Relaxed structures from a DFT study of an adlayer of atomic O on Si-terminated HfSi(210) (axes b < c < a)

They can include metastable forms and reference structures, such as a clean host or a free molecule. Learned potentials proposed many of the starting structures, and made any amorphous part.

A slab (Hf24O10Si24), relaxed in rev-vdW-DF2 with the first 20 atoms held:
58
Lattice="11.48 0 0 -4.7718 9.3161 0 0 0 20" pbc="T T F"
Si 0.788 1.233 6
Si 4.815 4.577 6
Si -1.598 5.891 6
Si 2.429 9.235 6
Hf 9.566 1.217 6.156
Hf 3.223 2.393 6.156
Hf 7.18 5.875 6.156
Hf 0.837 7.051 6.156
Hf 6.514 2.595 6.669
Hf 0.172 3.771 6.669
Hf 4.129 7.253 6.669
Hf -2.214 8.428 6.669
Si 4.923 0.411 6.825
Si 8.95 3.754 6.825
Si 2.537 5.069 6.825
Si 6.564 8.412 6.825
Si 2.329 3.303 8.543
Si 7.395 4.618 8.543
Si -0.057 7.961 8.543
Si 5.009 9.276 8.543
Hf 4.68 4.63 8.676
Hf -1.65 5.764 8.72
Hf 2.3 9.293 8.706
Hf 0.754 1.111 8.754
Hf 6.768 7.144 9.204
Hf 4.037 1.28 9.299
Hf 1.692 5.982 9.26
Si 4.065 7.173 9.332
Si 6.441 2.496 9.396
Hf 9.177 2.529 9.358
Si 0.074 3.828 9.365
Si -2.34 8.401 9.372
Si 4.771 3.365 11.048
Si -0.254 2.045 11.058
Si -2.679 6.542 11.146
Si 2.429 8.008 11.077
Hf 7.169 4.465 11.218
Hf 2.121 3.273 11.261
Hf -0.292 7.897 11.264
Hf 4.927 9.083 11.3
Hf 4.253 5.925 11.716
Hf -3.311 9.266 11.769
Hf 6.588 1.275 11.882
Hf -0.766 4.63 11.916
Si 6.634 7.03 12.02
O -0.292 0.861 12.37
Si 3.943 1.032 12.432
Si 8.939 2.668 12.455
Si 1.756 5.772 12.5
O 8.59 1.035 12.615
O 2.462 1.744 12.649
O 0.223 6.426 12.657
O 7.362 3.138 12.778
O 1.176 4.231 12.823
O -1.441 8.802 12.753
O 5.243 1.277 13.373
O -1.569 3.551 13.406
O 3.092 6.05 13.385

A slab (Hf24O10Si24), relaxed in rev-vdW-DF2 with the first 20 atoms held:
58
Lattice="11.48 0 0 -4.7718 9.3161 0 0 0 20" pbc="T T F"
Si 0.788 1.233 6
Si 4.815 4.577 6
Si -1.598 5.891 6
Si 2.429 9.235 6
Hf 9.566 1.217 6.156
Hf 3.223 2.393 6.156
Hf 7.18 5.875 6.156
Hf 0.837 7.051 6.156
Hf 6.514 2.595 6.669
Hf 0.172 3.771 6.669
Hf 4.129 7.253 6.669
Hf -2.214 8.428 6.669
Si 4.923 0.411 6.825
Si 8.95 3.754 6.825
Si 2.537 5.069 6.825
Si 6.564 8.412 6.825
Si 2.329 3.303 8.543
Si 7.395 4.618 8.543
Si -0.057 7.961 8.543
Si 5.009 9.276 8.543
Hf 0.745 1.099 8.703
Hf 4.694 4.66 8.709
Hf -1.629 5.766 8.685
Hf 2.295 9.281 8.749
Hf 1.621 5.98 9.197
Hf 4.044 1.294 9.298
Hf 9.174 2.543 9.303
Si 0.063 3.763 9.321
Hf 6.746 7.181 9.291
Si 6.457 2.495 9.386
Si 4.043 7.184 9.381
Si -2.356 8.435 9.393
Si 4.821 3.297 11
Si -0.179 1.988 11.07
Si -2.604 6.608 11.062
Hf -0.301 7.944 11.216
Si 2.349 7.949 11.175
Hf 2.147 3.406 11.285
Hf 7.254 4.484 11.261
Hf 4.838 9.143 11.258
Hf -0.871 4.643 11.7
Hf 4.242 5.873 11.801
Hf 6.682 1.329 11.899
Hf -3.218 9.313 11.895
Si 1.347 5.947 12.023
Si 4.047 1.139 12.411
Si 9.031 2.708 12.485
Si 6.535 7.335 12.461
O 2.531 1.824 12.637
O 6.245 5.702 12.642
O 8.696 1.08 12.675
O 7.446 3.145 12.825
O 2.654 5.046 12.762
O 4.913 7.694 12.771
O -1.274 8.896 12.765
O 5.332 1.361 13.38
O -1.452 3.646 13.366
O -3.997 8.245 13.414

A slab (Hf24O10Si24), relaxed in rev-vdW-DF2 with the first 20 atoms held:
58
Lattice="11.48 0 0 -4.7718 9.3161 0 0 0 20" pbc="T T F"
Si 0.788 1.233 6
Si 4.815 4.577 6
Si -1.598 5.891 6
Si 2.429 9.235 6
Hf 9.566 1.217 6.156
Hf 3.223 2.393 6.156
Hf 7.18 5.875 6.156
Hf 0.837 7.051 6.156
Hf 6.514 2.595 6.669
Hf 0.172 3.771 6.669
Hf 4.129 7.253 6.669
Hf -2.214 8.428 6.669
Si 4.923 0.411 6.825
Si 8.95 3.754 6.825
Si 2.537 5.069 6.825
Si 6.564 8.412 6.825
Si 2.329 3.303 8.543
Si 7.395 4.618 8.543
Si -0.057 7.961 8.543
Si 5.009 9.276 8.543
Hf 0.762 1.096 8.696
Hf 4.691 4.626 8.736
Hf -1.64 5.756 8.699
Hf 2.31 9.305 8.706
Hf 4.024 1.322 9.194
Hf 9.142 2.507 9.217
Hf 1.639 5.951 9.309
Hf 6.783 7.2 9.305
Si -2.327 8.419 9.333
Si 6.452 2.515 9.392
Si 0.035 3.764 9.363
Si 4.065 7.141 9.399
Si -0.295 1.988 11.036
Si 2.459 7.944 11.01
Si 4.761 3.348 11.145
Si -2.575 6.669 11.069
Hf -0.218 8.011 11.236
Hf 2.057 3.269 11.292
Hf 7.293 4.479 11.29
Hf 4.871 9.137 11.258
Hf -0.858 4.663 11.737
Hf 1.538 0.036 11.787
Hf 6.789 1.27 11.822
Si 3.982 1.229 11.887
Hf 4.236 5.956 11.94
Si 6.632 7.34 12.443
Si 1.609 5.722 12.49
O 8.728 1.088 12.639
Si 9.08 2.784 12.585
O 0.124 6.473 12.636
O 2.57 1.653 12.697
O 6.292 5.717 12.664
O 5.156 0.403 12.769
O 7.383 3.052 12.832
O 0.979 4.191 12.822
O 5.049 7.777 12.811
O 2.896 5.99 13.444
O -3.852 8.258 13.358

A slab (Hf24O10Si24), relaxed in rev-vdW-DF2 with the first 20 atoms held:
58
Lattice="11.48 0 0 -4.7718 9.3161 0 0 0 20" pbc="T T F"
Si 0.788 1.233 6
Si 4.815 4.577 6
Si -1.598 5.891 6
Si 2.429 9.235 6
Hf 9.566 1.217 6.156
Hf 3.223 2.393 6.156
Hf 7.18 5.875 6.156
Hf 0.837 7.051 6.156
Hf 6.514 2.595 6.669
Hf 0.172 3.771 6.669
Hf 4.129 7.253 6.669
Hf -2.214 8.428 6.669
Si 4.923 0.411 6.825
Si 8.95 3.754 6.825
Si 2.537 5.069 6.825
Si 6.564 8.412 6.825
Si 2.329 3.303 8.543
Si 7.395 4.618 8.543
Si -0.057 7.961 8.543
Si 5.009 9.276 8.543
Hf 0.769 1.103 8.705
Hf 4.69 4.617 8.715
Hf -1.659 5.763 8.741
Hf 2.301 9.292 8.704
Hf 4.01 1.313 9.197
Hf 6.78 7.146 9.215
Hf 9.151 2.509 9.307
Hf 1.662 5.972 9.306
Si 4.064 7.152 9.331
Si -2.331 8.419 9.327
Si 6.454 2.496 9.39
Si 0.044 3.81 9.393
Si -0.229 2.045 10.999
Si 2.572 7.963 11.034
Si 4.816 3.297 11.105
Si -2.56 6.686 11.197
Hf -0.174 8.039 11.236
Hf 4.997 9.12 11.234
Hf 2.118 3.312 11.272
Hf 7.267 4.46 11.285
Hf 1.532 0.15 11.702
Hf 6.79 1.188 11.811
Hf 4.308 5.883 11.795
Si 3.996 1.225 11.908
Hf -0.771 4.696 11.915
Si 6.685 7.171 11.9
Si 9.027 2.663 12.475
Si 1.73 5.81 12.454
O 8.782 1.015 12.674
O 2.594 1.647 12.728
O 6.226 5.784 12.722
O 0.222 6.52 12.66
O 5.168 0.383 12.79
O 7.395 3.005 12.797
O 1.156 4.271 12.836
O 6.681 8.593 12.791
O -1.533 3.596 13.428
O 3.06 6.064 13.368

A slab (Hf24O12Si24), relaxed in rev-vdW-DF2 with the first 20 atoms held:
60
Lattice="11.48 0 0 -4.7718 9.3161 0 0 0 20" pbc="T T F"
Si 0.788 1.233 6
Si 4.815 4.577 6
Si -1.598 5.891 6
Si 2.429 9.235 6
Hf 9.566 1.217 6.156
Hf 3.223 2.393 6.156
Hf 7.18 5.875 6.156
Hf 0.837 7.051 6.156
Hf 6.514 2.595 6.669
Hf 0.172 3.771 6.669
Hf 4.129 7.253 6.669
Hf -2.214 8.428 6.669
Si 4.923 0.411 6.825
Si 8.95 3.754 6.825
Si 2.537 5.069 6.825
Si 6.564 8.412 6.825
Si 2.329 3.303 8.543
Si 7.395 4.618 8.543
Si -0.057 7.961 8.543
Si 5.009 9.276 8.543
Hf 0.761 1.097 8.696
Hf 4.687 4.645 8.693
Hf -1.625 5.755 8.696
Hf 2.301 9.303 8.693
Hf 4.042 1.281 9.289
Hf 9.139 2.531 9.289
Hf 1.656 5.939 9.289
Hf 6.753 7.19 9.29
Si 6.431 2.5 9.385
Si 0.038 3.768 9.387
Si 4.045 7.158 9.385
Si -2.348 8.426 9.386
Si -0.279 1.9 11.039
Si 4.728 3.328 11.037
Si -2.664 6.557 11.039
Si 2.342 7.986 11.037
Hf 2.067 3.219 11.261
Hf 7.168 4.465 11.263
Hf -0.319 7.877 11.261
Hf 4.782 9.124 11.263
Hf 6.579 1.277 11.875
Hf -0.862 4.598 11.877
Hf 4.193 5.935 11.874
Hf -3.248 9.256 11.876
Si 4.013 1.032 12.465
Si 8.914 2.664 12.468
Si 1.627 5.69 12.465
Si 6.528 7.322 12.467
O 8.589 1.04 12.643
O 2.503 1.714 12.642
O 6.203 5.698 12.643
O 0.118 6.372 12.642
O 7.333 3.102 12.795
O 1.061 4.15 12.795
O 4.947 7.76 12.794
O -1.325 8.809 12.794
O 5.29 1.317 13.414
O -1.589 3.534 13.418
O 2.904 5.975 13.414
O -3.975 8.192 13.417

A slab (Hf24O12Si24), relaxed in rev-vdW-DF2 with the first 20 atoms held:
60
Lattice="11.48 0 0 -4.7718 9.3161 0 0 0 20" pbc="T T F"
Si 0.788 1.233 6
Si 4.815 4.577 6
Si -1.598 5.891 6
Si 2.429 9.235 6
Hf 9.566 1.217 6.156
Hf 3.223 2.393 6.156
Hf 7.18 5.875 6.156
Hf 0.837 7.051 6.156
Hf 6.514 2.595 6.669
Hf 0.172 3.771 6.669
Hf 4.129 7.253 6.669
Hf -2.214 8.428 6.669
Si 4.923 0.411 6.825
Si 8.95 3.754 6.825
Si 2.537 5.069 6.825
Si 6.564 8.412 6.825
Si 2.329 3.303 8.543
Si 7.395 4.618 8.543
Si -0.057 7.961 8.543
Si 5.009 9.276 8.543
Hf 0.747 1.122 8.678
Hf 4.684 4.618 8.722
Hf -1.66 5.776 8.744
Hf 2.308 9.305 8.694
Hf 4.021 1.331 9.193
Hf 9.123 2.522 9.313
Hf 1.654 5.95 9.288
Si -2.327 8.468 9.294
Si 6.436 2.509 9.382
Si 0.022 3.788 9.418
Si 4.075 7.138 9.377
Hf 6.798 7.192 9.351
Si -0.254 1.929 11.016
Si 2.44 7.939 10.972
Si -2.562 6.753 11.077
Si 4.745 3.34 11.153
Hf -0.234 8.028 11.215
Hf 4.849 9.114 11.243
Hf 2.042 3.26 11.278
Hf 7.284 4.455 11.316
Hf 1.52 0.023 11.781
Hf 6.667 1.193 11.799
Si 3.936 1.234 11.884
Hf 4.252 5.968 11.891
Hf -0.877 4.597 12.006
O -2.686 5.565 12.358
Si 1.61 5.796 12.399
Si 8.948 2.551 12.525
Si 6.595 7.358 12.495
O 6.234 5.728 12.631
O 0.096 6.476 12.621
O 8.605 0.936 12.684
O 2.547 1.641 12.708
O 5.069 0.347 12.775
O 7.333 2.977 12.808
O 1.079 4.243 12.805
O 5.022 7.795 12.83
O 2.893 6.061 13.359
O -3.86 8.258 13.376
O -1.497 3.334 13.47

A slab (Hf24O12Si24), relaxed in rev-vdW-DF2 with the first 20 atoms held:
60
Lattice="11.48 0 0 -4.7718 9.3161 0 0 0 20" pbc="T T F"
Si 0.788 1.233 6
Si 4.815 4.577 6
Si -1.598 5.891 6
Si 2.429 9.235 6
Hf 9.566 1.217 6.156
Hf 3.223 2.393 6.156
Hf 7.18 5.875 6.156
Hf 0.837 7.051 6.156
Hf 6.514 2.595 6.669
Hf 0.172 3.771 6.669
Hf 4.129 7.253 6.669
Hf -2.214 8.428 6.669
Si 4.923 0.411 6.825
Si 8.95 3.754 6.825
Si 2.537 5.069 6.825
Si 6.564 8.412 6.825
Si 2.329 3.303 8.543
Si 7.395 4.618 8.543
Si -0.057 7.961 8.543
Si 5.009 9.276 8.543
Hf 0.738 1.118 8.746
Hf 4.697 4.623 8.669
Hf -1.661 5.773 8.7
Hf 2.296 9.268 8.741
Hf 6.782 7.137 9.172
Hf 4.027 1.27 9.324
Hf 9.177 2.52 9.326
Si 0.061 3.844 9.345
Hf 1.698 6.002 9.322
Si 4.099 7.149 9.31
Si 6.444 2.491 9.422
Si -2.35 8.416 9.382
Si -0.272 2.066 11.026
Si 4.734 3.357 10.997
Si -2.663 6.569 11.106
Si 2.523 7.979 11.082
Hf 2.083 3.293 11.24
Hf 7.131 4.488 11.274
Hf -0.279 7.97 11.312
Hf 4.924 9.098 11.267
Hf 1.449 0.007 11.793
Hf 4.247 5.926 11.794
Hf -0.829 4.626 11.874
Hf 6.507 1.298 12
Si 6.666 7.193 11.952
O -0.322 0.926 12.357
Si 8.909 2.651 12.449
O 1.473 8.576 12.358
Si 3.865 1.122 12.493
Si 1.683 5.733 12.51
O 8.564 1.018 12.589
O 0.145 6.38 12.615
O 2.364 1.786 12.667
O 6.148 5.752 12.713
O 7.342 3.114 12.811
O 1.121 4.2 12.828
O -1.465 8.868 12.791
O 5.104 1.528 13.435
O -1.579 3.527 13.38
O 3.005 6.068 13.389

A slab (Hf24O12Si24), relaxed in rev-vdW-DF2 with the first 20 atoms held:
60
Lattice="11.48 0 0 -4.7718 9.3161 0 0 0 20" pbc="T T F"
Si 0.788 1.233 6
Si 4.815 4.577 6
Si -1.598 5.891 6
Si 2.429 9.235 6
Hf 9.566 1.217 6.156
Hf 3.223 2.393 6.156
Hf 7.18 5.875 6.156
Hf 0.837 7.051 6.156
Hf 6.514 2.595 6.669
Hf 0.172 3.771 6.669
Hf 4.129 7.253 6.669
Hf -2.214 8.428 6.669
Si 4.923 0.411 6.825
Si 8.95 3.754 6.825
Si 2.537 5.069 6.825
Si 6.564 8.412 6.825
Si 2.329 3.303 8.543
Si 7.395 4.618 8.543
Si -0.057 7.961 8.543
Si 5.009 9.276 8.543
Hf 0.758 1.097 8.687
Hf 4.689 4.637 8.698
Hf -1.642 5.763 8.741
Hf 2.301 9.297 8.694
Hf 9.138 2.517 9.241
Hf 4.063 1.312 9.278
Hf 1.644 5.927 9.304
Hf 6.776 7.187 9.323
Si -2.325 8.463 9.349
Si 6.448 2.501 9.4
Si 0.041 3.738 9.375
Si 4.048 7.151 9.39
Si -0.291 1.894 11.036
Si 2.341 7.988 11.037
Si 4.748 3.357 11.063
Si -2.666 6.667 11.053
Hf -0.314 7.907 11.242
Hf 2.084 3.221 11.261
Hf 7.234 4.436 11.322
Hf 4.773 9.128 11.251
Hf -0.91 4.591 11.795
Hf 6.673 1.325 11.906
Hf 4.162 5.933 11.892
Hf -3.24 9.254 11.876
Si 4.028 1.092 12.413
O -2.698 5.5 12.366
Si 1.564 5.671 12.447
Si 9.086 2.624 12.533
Si 6.489 7.346 12.506
O 2.501 1.73 12.648
O 6.163 5.719 12.616
O 0.068 6.372 12.614
O 8.632 0.995 12.684
O 0.956 4.128 12.763
O 4.91 7.771 12.812
O -1.289 8.857 12.766
O 7.461 3.081 12.86
O 5.307 1.353 13.373
O 2.84 5.941 13.407
O -3.992 8.216 13.43

A slab (Hf24O14Si24), relaxed in rev-vdW-DF2 with the first 20 atoms held:
62
Lattice="11.48 0 0 -4.7718 9.3161 0 0 0 20" pbc="T T F"
Si 0.788 1.233 6
Si 4.815 4.577 6
Si -1.598 5.891 6
Si 2.429 9.235 6
Hf 9.566 1.217 6.156
Hf 3.223 2.393 6.156
Hf 7.18 5.875 6.156
Hf 0.837 7.051 6.156
Hf 6.514 2.595 6.669
Hf 0.172 3.771 6.669
Hf 4.129 7.253 6.669
Hf -2.214 8.428 6.669
Si 4.923 0.411 6.825
Si 8.95 3.754 6.825
Si 2.537 5.069 6.825
Si 6.564 8.412 6.825
Si 2.329 3.303 8.543
Si 7.395 4.618 8.543
Si -0.057 7.961 8.543
Si 5.009 9.276 8.543
Hf 0.75 1.111 8.674
Hf 4.691 4.624 8.681
Hf -1.647 5.774 8.735
Hf 2.3 9.287 8.728
Hf 4.043 1.298 9.292
Hf 9.125 2.534 9.307
Hf 1.661 5.952 9.314
Si 4.095 7.134 9.342
Hf 6.795 7.18 9.299
Si -2.338 8.474 9.347
Si 6.43 2.494 9.416
Si 0.032 3.776 9.404
Si -0.275 1.863 11
Si 4.711 3.358 11.04
Si -2.653 6.66 11.048
Si 2.415 7.924 11.007
Hf 4.79 9.087 11.24
Hf 2.052 3.207 11.255
Hf 7.205 4.439 11.317
Hf -0.334 7.965 11.287
Hf 4.166 5.93 11.846
Hf -3.283 9.222 11.86
Hf 6.487 1.271 11.992
Hf -0.901 4.54 11.969
O -2.73 5.484 12.34
O 1.462 8.54 12.321
Si 8.932 2.491 12.443
Si 3.892 1.115 12.533
Si 1.592 5.681 12.465
Si 6.483 7.328 12.549
O 8.511 0.901 12.643
O 6.152 5.704 12.615
O 0.067 6.336 12.583
O 2.368 1.729 12.677
O 7.382 3.033 12.809
O 1.048 4.14 12.794
O 4.909 7.767 12.817
O -1.36 8.862 12.831
O -1.483 3.238 13.388
O 2.878 5.978 13.391
O 5.131 1.548 13.456
O -3.985 8.193 13.45

A slab (Hf24O14Si24), relaxed in rev-vdW-DF2 with the first 20 atoms held:
62
Lattice="11.48 0 0 -4.7718 9.3161 0 0 0 20" pbc="T T F"
Si 0.788 1.233 6
Si 4.815 4.577 6
Si -1.598 5.891 6
Si 2.429 9.235 6
Hf 9.566 1.217 6.156
Hf 3.223 2.393 6.156
Hf 7.18 5.875 6.156
Hf 0.837 7.051 6.156
Hf 6.514 2.595 6.669
Hf 0.172 3.771 6.669
Hf 4.129 7.253 6.669
Hf -2.214 8.428 6.669
Si 4.923 0.411 6.825
Si 8.95 3.754 6.825
Si 2.537 5.069 6.825
Si 6.564 8.412 6.825
Si 2.329 3.303 8.543
Si 7.395 4.618 8.543
Si -0.057 7.961 8.543
Si 5.009 9.276 8.543
Hf 0.744 1.109 8.694
Hf 4.691 4.615 8.718
Hf -1.641 5.767 8.694
Hf 2.306 9.273 8.718
Hf 9.155 2.526 9.254
Hf 6.769 7.184 9.254
Hf 4.043 1.293 9.354
Si 6.472 2.486 9.37
Si 0.029 3.787 9.379
Hf 1.657 5.952 9.354
Si 4.087 7.144 9.37
Si -2.357 8.445 9.379
Si -0.299 1.907 11.034
Si 4.786 3.306 11.023
Si -2.685 6.566 11.034
Si 2.4 7.964 11.023
Hf 7.172 4.448 11.248
Hf 4.786 9.106 11.248
Hf 2.033 3.288 11.306
Hf -0.353 7.946 11.306
Hf -0.903 4.586 11.857
Hf -3.289 9.244 11.857
Hf 6.481 1.296 11.982
Hf 4.095 5.954 11.982
O 3.798 3.901 12.326
O 1.412 8.559 12.326
Si 8.911 2.613 12.442
Si 6.525 7.271 12.442
O 8.538 1.004 12.62
Si 3.873 1.097 12.586
O 6.153 5.661 12.62
Si 1.488 5.755 12.586
O 2.342 1.711 12.668
O -0.043 6.369 12.668
O 7.343 3.099 12.783
O 4.957 7.757 12.783
O 1 4.191 12.853
O -1.386 8.85 12.853
O -1.598 3.49 13.39
O -3.985 8.148 13.39
O 5.133 1.537 13.468
O 2.747 6.195 13.468

A slab (Hf24O14Si24), relaxed in rev-vdW-DF2 with the first 20 atoms held:
62
Lattice="11.48 0 0 -4.7718 9.3161 0 0 0 20" pbc="T T F"
Si 0.788 1.233 6
Si 4.815 4.577 6
Si -1.598 5.891 6
Si 2.429 9.235 6
Hf 9.566 1.217 6.156
Hf 3.223 2.393 6.156
Hf 7.18 5.875 6.156
Hf 0.837 7.051 6.156
Hf 6.514 2.595 6.669
Hf 0.172 3.771 6.669
Hf 4.129 7.253 6.669
Hf -2.214 8.428 6.669
Si 4.923 0.411 6.825
Si 8.95 3.754 6.825
Si 2.537 5.069 6.825
Si 6.564 8.412 6.825
Si 2.329 3.303 8.543
Si 7.395 4.618 8.543
Si -0.057 7.961 8.543
Si 5.009 9.276 8.543
Hf 0.739 1.118 8.736
Hf 4.683 4.618 8.72
Hf -1.643 5.779 8.682
Hf 2.3 9.279 8.733
Hf 1.661 5.988 9.226
Hf 4.045 1.296 9.346
Hf 9.187 2.531 9.306
Si 4.073 7.159 9.334
Hf 6.761 7.181 9.294
Si 6.473 2.495 9.361
Si 0.057 3.841 9.355
Si -2.355 8.441 9.422
Si -0.26 1.99 11.043
Si 4.769 3.298 11.03
Si -2.649 6.519 11.043
Si 2.396 7.921 11.04
Hf 7.157 4.452 11.236
Hf 2.037 3.309 11.282
Hf -0.325 7.907 11.319
Hf 4.815 9.064 11.29
Hf 4.089 5.907 11.786
Hf -0.792 4.615 11.885
Hf 6.495 1.281 11.957
Hf -3.325 9.16 11.995
O -0.37 0.823 12.333
O 3.787 3.927 12.343
Si 8.918 2.629 12.423
O 1.413 8.552 12.352
Si 3.871 1.091 12.528
Si 6.467 7.152 12.516
O 8.521 1.016 12.586
O 2.336 1.693 12.625
O 6.091 5.553 12.636
O 0.044 6.374 12.701
O 7.355 3.106 12.768
Si 1.642 5.823 12.839
O 4.883 7.639 12.81
O -1.378 8.843 12.85
O 1.095 4.229 12.886
O 5.125 1.539 13.422
O -1.572 3.497 13.36
O -3.941 7.898 13.451

A slab (Hf24O14Si24), relaxed in rev-vdW-DF2 with the first 20 atoms held:
62
Lattice="11.48 0 0 -4.7718 9.3161 0 0 0 20" pbc="T T F"
Si 0.788 1.233 6
Si 4.815 4.577 6
Si -1.598 5.891 6
Si 2.429 9.235 6
Hf 9.566 1.217 6.156
Hf 3.223 2.393 6.156
Hf 7.18 5.875 6.156
Hf 0.837 7.051 6.156
Hf 6.514 2.595 6.669
Hf 0.172 3.771 6.669
Hf 4.129 7.253 6.669
Hf -2.214 8.428 6.669
Si 4.923 0.411 6.825
Si 8.95 3.754 6.825
Si 2.537 5.069 6.825
Si 6.564 8.412 6.825
Si 2.329 3.303 8.543
Si 7.395 4.618 8.543
Si -0.057 7.961 8.543
Si 5.009 9.276 8.543
Hf 0.747 1.108 8.684
Hf 4.696 4.607 8.727
Hf -1.653 5.77 8.742
Hf 2.311 9.265 8.709
Hf 9.155 2.512 9.208
Hf 4.056 1.331 9.326
Hf 6.795 7.183 9.292
Si -2.331 8.48 9.339
Si 6.49 2.474 9.384
Si 0.037 3.761 9.372
Hf 1.651 5.948 9.37
Si 4.092 7.139 9.37
Si -0.316 1.903 11.031
Si 2.397 7.976 11.028
Si 4.818 3.324 11.056
Si -2.669 6.662 11.055
Hf 4.775 9.116 11.235
Hf 2.053 3.276 11.296
Hf 7.23 4.419 11.302
Hf -0.34 7.971 11.283
Hf -0.947 4.584 11.783
Hf -3.271 9.246 11.848
Hf 6.572 1.335 12.024
Hf 4.074 5.95 11.979
O 3.783 3.896 12.344
O 1.419 8.6 12.319
O -2.729 5.489 12.362
Si 9.075 2.592 12.547
Si 6.487 7.305 12.48
Si 3.897 1.145 12.577
Si 1.45 5.721 12.551
O 6.125 5.69 12.588
O -0.061 6.375 12.617
O 8.59 0.972 12.656
O 2.346 1.721 12.678
O 0.901 4.163 12.82
O 4.92 7.771 12.796
O -1.349 8.892 12.829
O 7.464 3.082 12.862
O -3.997 8.182 13.398
O 5.162 1.569 13.461
O 2.7 6.158 13.452

A slab (Hf24O16Si24), relaxed in rev-vdW-DF2 with the first 20 atoms held:
64
Lattice="11.48 0 0 -4.7718 9.3161 0 0 0 20" pbc="T T F"
Si 0.788 1.233 6
Si 4.815 4.577 6
Si -1.598 5.891 6
Si 2.429 9.235 6
Hf 9.566 1.217 6.156
Hf 3.223 2.393 6.156
Hf 7.18 5.875 6.156
Hf 0.837 7.051 6.156
Hf 6.514 2.595 6.669
Hf 0.172 3.771 6.669
Hf 4.129 7.253 6.669
Hf -2.214 8.428 6.669
Si 4.923 0.411 6.825
Si 8.95 3.754 6.825
Si 2.537 5.069 6.825
Si 6.564 8.412 6.825
Si 2.329 3.303 8.543
Si 7.395 4.618 8.543
Si -0.057 7.961 8.543
Si 5.009 9.276 8.543
Hf 0.723 1.136 8.718
Hf 4.694 4.605 8.716
Hf -1.663 5.795 8.719
Hf 2.308 9.263 8.716
Hf 4.053 1.319 9.307
Hf 9.172 2.521 9.307
Hf 1.667 5.977 9.307
Hf 6.786 7.178 9.305
Si 6.483 2.47 9.358
Si 0.041 3.836 9.358
Si 4.097 7.128 9.357
Si -2.345 8.493 9.358
Si -0.267 1.968 11.032
Si 4.788 3.303 11.026
Si -2.654 6.627 11.033
Si 2.402 7.962 11.026
Hf 2.025 3.297 11.278
Hf 7.208 4.392 11.277
Hf -0.362 7.956 11.277
Hf 4.823 9.05 11.276
Hf 6.478 1.273 11.96
Hf -0.928 4.525 11.964
Hf 4.093 5.931 11.959
Hf -3.313 9.183 11.964
O -0.382 0.804 12.322
O 3.778 3.889 12.316
O -2.769 5.463 12.322
O 1.392 8.547 12.316
O 8.479 0.897 12.636
Si 3.863 1.135 12.565
O 2.321 1.713 12.638
Si 8.91 2.486 12.564
O 6.093 5.554 12.638
Si 1.477 5.792 12.562
O -0.065 6.371 12.636
Si 6.525 7.143 12.568
O 7.364 3.03 12.825
O 1.017 4.221 12.829
O 4.979 7.688 12.824
O -1.369 8.879 12.83
O 5.13 1.548 13.445
O -1.496 3.272 13.449
O 2.745 6.206 13.444
O -3.88 7.93 13.451

A slab (Hf24O16Si24), relaxed in rev-vdW-DF2 with the first 20 atoms held:
64
Lattice="11.48 0 0 -4.7718 9.3161 0 0 0 20" pbc="T T F"
Si 0.788 1.233 6
Si 4.815 4.577 6
Si -1.598 5.891 6
Si 2.429 9.235 6
Hf 9.566 1.217 6.156
Hf 3.223 2.393 6.156
Hf 7.18 5.875 6.156
Hf 0.837 7.051 6.156
Hf 6.514 2.595 6.669
Hf 0.172 3.771 6.669
Hf 4.129 7.253 6.669
Hf -2.214 8.428 6.669
Si 4.923 0.411 6.825
Si 8.95 3.754 6.825
Si 2.537 5.069 6.825
Si 6.564 8.412 6.825
Si 2.329 3.303 8.543
Si 7.395 4.618 8.543
Si -0.057 7.961 8.543
Si 5.009 9.276 8.543
Hf 0.712 1.142 8.725
Hf 4.685 4.584 8.719
Hf 2.321 9.264 8.702
Hf -1.671 5.805 8.766
Hf 4.034 1.334 9.301
Hf 9.149 2.508 9.287
Hf 1.667 5.972 9.319
Si 4.123 7.119 9.348
Si -2.355 8.485 9.315
Si 6.472 2.478 9.36
Si 0.031 3.834 9.369
Hf 6.815 7.195 9.364
Si -0.327 1.991 11.021
Si 4.779 3.308 11.038
Si 2.455 7.922 10.983
Si -2.66 6.571 11.119
Hf -0.254 7.935 11.229
Hf 2.014 3.236 11.274
Hf 7.171 4.362 11.307
Hf 4.801 9.055 11.262
Hf 6.541 1.234 11.947
Hf 4.077 5.909 11.937
Hf -3.464 9.24 11.9
Si 3.859 1.217 12.028
Hf -0.918 4.477 12.004
O -2.015 7.775 12.178
O 3.763 3.868 12.332
O 1.42 8.507 12.266
O 11.006 0.874 12.356
O 8.708 5.386 12.35
Si 1.508 5.677 12.571
O -0.001 6.318 12.59
O 8.476 0.866 12.705
O 2.347 1.532 12.651
Si 8.917 2.453 12.669
O 6.082 5.578 12.658
Si 6.431 7.189 12.657
O 4.869 7.685 12.83
O 7.355 2.994 12.859
O 1.025 4.123 12.881
O 4.979 1.342 13.201
O 2.745 6.175 13.443
O -1.501 3.269 13.531
O -4.064 8.081 13.515
